Relaxed surfaces of Si5Fe3Co8 (Pm-3m)

Miller indices refer to the conventional cell with roughly a = 5.5 Å. A slab's termination, or an adsorbate's site, needn't be the most stable one. Unless it was free, the lattice is the bulk crystal's, which may come from another functional.

A (110) slab (24 Co, 9 Fe and 15 Si atoms, net moment 56.3 μB), relaxed in r2SCAN with the first 16 atoms held:
48
Lattice="5.5801 0 0 0 7.8914 0 0 0 24.0241" pbc="T T F"
Si 0 1.973 11.036
Fe 2.79 1.973 11.036
Co 1.381 3.946 11.016
Co 4.199 3.946 11.016
Si 0 5.919 11.036
Fe 2.79 5.919 11.036
Co 1.381 0 11.055
Co 4.199 0 11.055
Si 0 0 13.008
Si 2.79 0 13.008
Co 1.381 1.953 13.008
Co 4.199 1.953 13.008
Fe 0 3.946 13.008
Si 2.79 3.946 13.008
Co 1.381 5.938 13.008
Co 4.199 5.938 13.008
Si 0 1.959 7.042
Si 0 5.932 7.042
Fe 2.79 1.994 7.067
Fe 2.79 5.897 7.067
Co 1.373 0 7.173
Co 4.207 0 7.173
Co 1.302 3.946 7.236
Co 4.279 3.946 7.236
Si 2.79 0 9.034
Si 2.79 3.946 9.011
Fe 0 0 9.068
Co 1.39 1.986 9.091
Co 4.19 1.986 9.091
Si 0 3.946 9.088
Co 1.39 5.906 9.091
Co 4.19 5.906 9.091
Co 1.381 3.946 14.947
Co 4.199 3.946 14.947
Co 1.367 0 14.952
Co 4.213 0 14.952
Si 0 1.988 15.017
Fe 2.79 1.965 14.99
Si 0 5.903 15.017
Fe 2.79 5.927 14.99
Co 1.403 2.007 16.89
Co 4.177 2.007 16.89
Si 2.79 3.946 16.896
Co 1.403 5.884 16.89
Co 4.177 5.884 16.89
Fe 0 0 16.991
Si 2.79 0 16.985
Si 0 3.946 17.001

A (211) slab (40 Co, 15 Fe and 25 Si atoms, net moment 94 μB), relaxed in r2SCAN with the first 24 atoms held:
80
Lattice="7.8914 0 0 0 9.6649 0 0 0 25.5532" pbc="T T F"
Co 0 0.83 11.626
Co 3.946 0.797 11.649
Si 0 3.222 11.626
Fe 3.946 3.222 11.626
Co 0 5.614 11.626
Co 3.946 5.646 11.603
Si 0 8.054 11.626
Si 3.946 8.054 11.626
Si 1.973 1.611 12.765
Si 5.919 1.611 12.765
Co 1.953 4.019 12.754
Co 5.938 4.019 12.754
Fe 1.973 6.443 12.765
Fe 5.919 6.443 12.765
Co 1.993 8.868 12.777
Co 5.899 8.868 12.777
Fe 0 0 13.904
Si 3.946 0 13.904
Co 0 2.424 13.881
Co 3.946 2.392 13.904
Si 0 4.832 13.904
Si 3.946 4.832 13.904
Co 0 7.241 13.927
Co 3.946 7.273 13.904
Co 0 2.37 7.173
Si 0 4.77 7.238
Co 0 7.284 7.222
Si 0 9.639 7.159
Fe 2.006 3.194 8.199
Fe 5.885 3.194 8.199
Co 1.931 0.773 8.297
Co 5.961 0.773 8.297
Co 1.931 5.662 8.302
Co 5.96 5.662 8.302
Si 1.952 8.048 8.251
Si 5.939 8.048 8.251
Si 3.946 1.651 9.158
Si 3.946 6.464 9.186
Co 3.946 4.086 9.346
Co 3.946 8.839 9.319
Si 0 1.564 9.358
Co 0 3.975 9.442
Fe 0 6.432 9.384
Co 0 8.833 9.441
Fe 1.998 0.002 10.492
Fe 5.893 0.002 10.492
Co 1.959 2.428 10.5
Co 5.932 2.428 10.5
Si 1.992 4.844 10.477
Si 5.899 4.844 10.477
Co 2.015 7.249 10.513
Co 5.877 7.249 10.513
Co 2 0.795 15.025
Co 5.891 0.795 15.025
Fe 1.995 3.224 15.038
Fe 5.897 3.224 15.038
Co 1.97 5.642 15.023
Co 5.921 5.642 15.023
Si 2.001 8.046 15.059
Si 5.89 8.046 15.059
Co 0 4.055 16.112
Si 0 6.459 16.081
Co 0 8.893 16.115
Co 3.946 8.867 16.111
Si 0 1.63 16.153
Co 3.946 4.007 16.207
Si 3.946 1.593 16.343
Fe 3.946 6.407 16.37
Co 1.855 7.206 17.208
Co 6.036 7.206 17.208
Co 1.913 2.468 17.25
Co 5.978 2.468 17.25
Si 1.993 4.851 17.331
Si 5.898 4.851 17.331
Fe 2.015 9.658 17.327
Fe 5.876 9.658 17.327
Co 0 5.809 18.178
Co 0 0.827 18.306
Fe 0 3.365 18.374
Si 0 8.158 18.394

A (221) slab (48 Co, 18 Fe and 30 Si atoms, net moment 111.8 μB), relaxed in r2SCAN with the first 40 atoms held:
96
Lattice="7.8914 0 0 3.9457 11.8371 0 0 0 26.6717" pbc="T T F"
Co 3.946 7.254 11.241
Co 1.953 1.328 11.26
Co 5.938 1.328 11.26
Co 7.891 7.24 11.278
Fe 3.946 2.63 11.72
Si 7.891 2.63 11.72
Si 5.919 8.549 11.72
Si 9.864 8.549 11.72
Co 1.953 3.932 12.18
Co 5.938 3.932 12.18
Co 7.891 9.844 12.199
Co 3.946 9.858 12.162
Si 3.946 5.261 12.65
Si 7.891 5.261 12.65
Fe 5.919 11.179 12.65
Fe 9.864 11.179 12.65
Co 3.946 0.664 13.138
Co 7.891 0.677 13.101
Co 5.938 6.589 13.12
Co 9.844 6.589 13.12
Si 1.973 1.973 13.58
Si 5.919 1.973 13.58
Fe 3.946 7.891 13.58
Si 7.891 7.891 13.58
Co 7.891 3.281 14.022
Co 5.938 9.193 14.04
Co 9.844 9.193 14.04
Co 3.946 3.268 14.059
Fe 1.973 4.603 14.51
Fe 5.919 4.603 14.51
Si 3.946 10.522 14.51
Si 7.891 10.522 14.51
Co 1.993 0.013 14.98
Co 5.899 0.013 14.98
Co 3.946 5.925 14.998
Co 7.891 5.938 14.961
Si 3.946 1.315 15.44
Fe 7.891 1.315 15.44
Si 5.919 7.234 15.44
Si 9.864 7.234 15.44
Si 7.893 1.417 7.288
Co 1.971 2.7 7.674
Co 5.922 2.699 7.673
Si 3.947 3.965 8.014
Fe 7.892 4.019 8.024
Co 2.003 5.285 8.539
Co 5.89 5.286 8.539
Co 3.946 11.252 8.569
Si 7.891 6.613 8.904
Fe 2.004 0.659 8.954
Fe 5.887 0.659 8.954
Si 3.946 6.571 8.976
Co 3.946 2.022 9.425
Co 7.892 2.024 9.524
Co 5.892 7.87 9.457
Co 9.891 7.871 9.457
Si 3.946 9.21 9.771
Fe 7.891 9.224 9.807
Si 1.997 3.33 9.873
Si 5.895 3.33 9.872
Co 5.882 10.49 10.333
Co 9.901 10.49 10.332
Co 3.946 4.614 10.372
Co 7.892 4.599 10.361
Si 7.891 11.77 10.596
Fe 5.925 5.936 10.795
Fe 9.858 5.936 10.795
Si 3.946 11.818 10.806
Co 3.946 8.556 15.839
Co 1.985 2.625 15.872
Co 5.906 2.625 15.872
Co 7.892 8.544 15.862
Si 3.945 3.911 16.395
Si 7.891 3.922 16.358
Fe 5.951 9.898 16.548
Fe 9.832 9.898 16.548
Co 7.891 11.32 16.734
Co 1.97 5.22 16.766
Co 5.921 5.22 16.766
Co 3.946 11.194 16.825
Si 3.945 6.524 17.165
Si 1.955 0.635 17.342
Si 5.937 0.635 17.342
Fe 7.891 6.663 17.425
Co 3.946 1.925 17.609
Co 7.891 1.968 17.68
Co 5.774 7.765 17.663
Co 10.008 7.766 17.663
Si 3.945 9.17 18.114
Fe 1.998 3.241 18.238
Fe 5.893 3.241 18.238
Co 7.891 4.586 18.557
Co 3.945 4.699 18.569
Si 5.988 5.853 19.049
Si 9.794 5.855 19.048
Co 3.946 7.084 19.328

A (111) slab (32 Co, 12 Fe and 20 Si atoms, net moment 72.3 μB), relaxed in r2SCAN with the first 24 atoms held:
64
Lattice="7.8914 0 0 3.9457 6.8341 0 0 0 27.8077" pbc="T T F"
Co 0 0 11.854
Co 5.938 3.429 11.886
Co 9.844 3.429 11.886
Co 7.891 6.811 11.886
Fe 1.973 1.139 12.684
Fe 5.919 1.139 12.684
Fe 3.946 4.556 12.684
Si 7.891 4.556 12.684
Co 3.946 2.278 13.513
Co 7.891 2.301 13.481
Co 5.938 5.684 13.481
Co 9.844 5.684 13.481
Si 0 0 14.294
Si 3.946 0 14.294
Si 1.973 3.417 14.294
Si 5.919 3.417 14.294
Co 1.993 1.15 15.108
Co 5.899 1.15 15.108
Co 3.946 4.533 15.108
Co 7.891 4.556 15.075
Si 3.946 2.278 15.905
Fe 7.891 2.278 15.905
Fe 5.919 5.695 15.905
Fe 9.864 5.695 15.905
Co 0 0 7.397
Si 1.965 1.135 7.981
Si 5.926 1.135 7.981
Si 3.946 4.565 7.981
Co 3.946 2.278 8.734
Co 7.891 2.144 8.797
Co 5.803 5.762 8.797
Co 9.98 5.762 8.797
Fe 5.943 3.431 9.286
Fe 9.84 3.431 9.286
Fe 7.891 6.806 9.286
Si 0 0 9.58
Co 1.984 1.146 10.344
Co 5.907 1.146 10.344
Co 3.946 4.543 10.344
Co 7.891 4.556 10.308
Si 3.946 2.278 11.061
Si 7.891 2.309 11.058
Si 5.945 5.68 11.058
Si 9.837 5.68 11.058
Co 0 0 16.687
Co 3.946 0.009 16.696
Co 1.981 3.412 16.696
Co 5.911 3.412 16.696
Si 1.953 1.127 17.499
Si 5.939 1.127 17.499
Si 3.946 4.579 17.499
Si 7.891 4.556 17.712
Co 3.946 2.278 18.191
Co 7.891 2.237 18.294
Co 5.883 5.716 18.294
Co 9.9 5.716 18.294
Fe 5.953 3.437 19.111
Fe 9.829 3.437 19.111
Fe 7.891 6.794 19.111
Si 0 0 19.172
Co 1.977 1.141 19.789
Co 5.914 1.141 19.789
Co 3.946 4.551 19.789
Si 3.946 2.278 20.502
